Relaxed structures from a DFT study of gaseous AsH2(tBu); name: (tert-butyl)arsine

They can include metastable forms and fragments. An ion may have rearranged or come apart. Learned potentials proposed many of the starting structures.

The neutral form of AsH2(tBu) (1 As, 4 C and 11 H atoms, singlet), relaxed in ωB97X-D3(BJ):
16
pbc="F F F"
As 1.94 -0.25 0.558
H 2.336 1.184 0.238
H 1.678 0.067 2.024
C 0.072 -0.068 -1.57
C 0.055 -0.092 -0.037
C -0.678 -1.341 0.465
C -0.612 1.173 0.508
H 0.609 0.814 -1.953
H -0.959 -0.029 -1.963
H 0.555 -0.968 -1.984
H -0.687 -1.387 1.567
H -1.727 -1.332 0.122
H -0.209 -2.265 0.089
H -0.091 2.081 0.168
H -1.66 1.233 0.16
H -0.621 1.179 1.609

The cation of AsH2(tBu) (1 As, 4 C and 11 H atoms, charge +1, doublet), relaxed in ωB97X-D3(BJ):
16
pbc="F F F"
As 1.677 -0.582 0.745
H 2.738 0.45 0.476
H 1.573 -0.647 2.244
C 0.175 0.015 -1.595
C -0.045 -0.094 -0.088
C -1.071 -1.158 0.296
C -0.323 1.266 0.572
H 0.96 0.744 -1.852
H -0.764 0.364 -2.053
H 0.425 -0.958 -2.045
H -1.176 -1.264 1.387
H -2.051 -0.846 -0.101
H -0.83 -2.138 -0.141
H 0.438 2.024 0.329
H -1.283 1.627 0.162
H -0.443 1.196 1.664
